Relaxed crystal structures

CoGa4N5 (P3m1), relaxed in r2SCAN:
{"group": "P3m1", "cell": {"a": 3.16, "c": 12.986}, "sites": [["Co", "1a", 0, 0, 0], ["N", "1a", 0, 0, 0.1494], ["Ga", "1b", "1/3", "2/3", 0.1982], ["N", "1b", "1/3", "2/3", 0.3493], ["Ga", "1c", "2/3", "1/3", 0.3989], ["N", "1c", "2/3", "1/3", 0.5495], ["Ga", "1b", "1/3", "2/3", 0.5991], ["N", "1b", "1/3", "2/3", 0.7497], ["Ga", "1c", "2/3", "1/3", 0.7995], ["N", "1c", "2/3", "1/3", 0.9504]]}

YCoN (P42/mmc), relaxed in r2SCAN:
{"group": "P4_2/mmc", "cell": {"a": 3.593, "c": 6.675}, "sites": [["Y", "2e", 0, 0, 0.25], ["Co", "2b", 0.5, 0.5, 0], ["N", "2c", 0, 0.5, 0]]}

Y2Co2C3 (P-4m2), relaxed in r2SCAN:
{"group": "P-4m2", "cell": {"a": 3.601, "c": 7.439}, "sites": [["Y", "1a", 0, 0, 0], ["Y", "1d", 0, 0, 0.5], ["Co", "2f", 0.5, 0.5, 0.2356], ["C", "2g", 0, 0.5, 0.2839], ["C", "1b", 0.5, 0.5, 0]]}

YCoC (P42/mmc), relaxed in r2SCAN:
{"group": "P4_2/mmc", "cell": {"a": 3.627, "c": 13.951}, "sites": [["Y", "2a", 0, 0, 0], ["Y", "2e", 0, 0, 0.25], ["Co", "4h", 0.5, 0.5, 0.1238], ["C", "4i", 0, 0.5, 0.1277]]}

YCoC (Pmmm), relaxed in r2SCAN:
{"group": "Pmmm", "cell": {"a": 3.632, "b": 3.62, "c": 10.461}, "sites": [["Y", "1a", 0, 0, 0], ["Y", "2q", 0, 0, 0.3349], ["Co", "2t", 0.5, 0.5, 0.1655], ["Co", "1h", 0.5, 0.5, 0.5], ["C", "2r", 0, 0.5, 0.1702], ["C", "1d", 0.5, 0, 0.5]]}

YCoC (Cmcm), no spin, relaxed in r2SCAN:
{"group": "Cmcm", "cell": {"a": 3.571, "b": 10.019, "c": 4.93}, "sites": [["Y", "4c", 0, 0.1377, 0.25], ["Co", "4c", 0, 0.4108, 0.25], ["C", "4c", 0, 0.8839, 0.25]]}
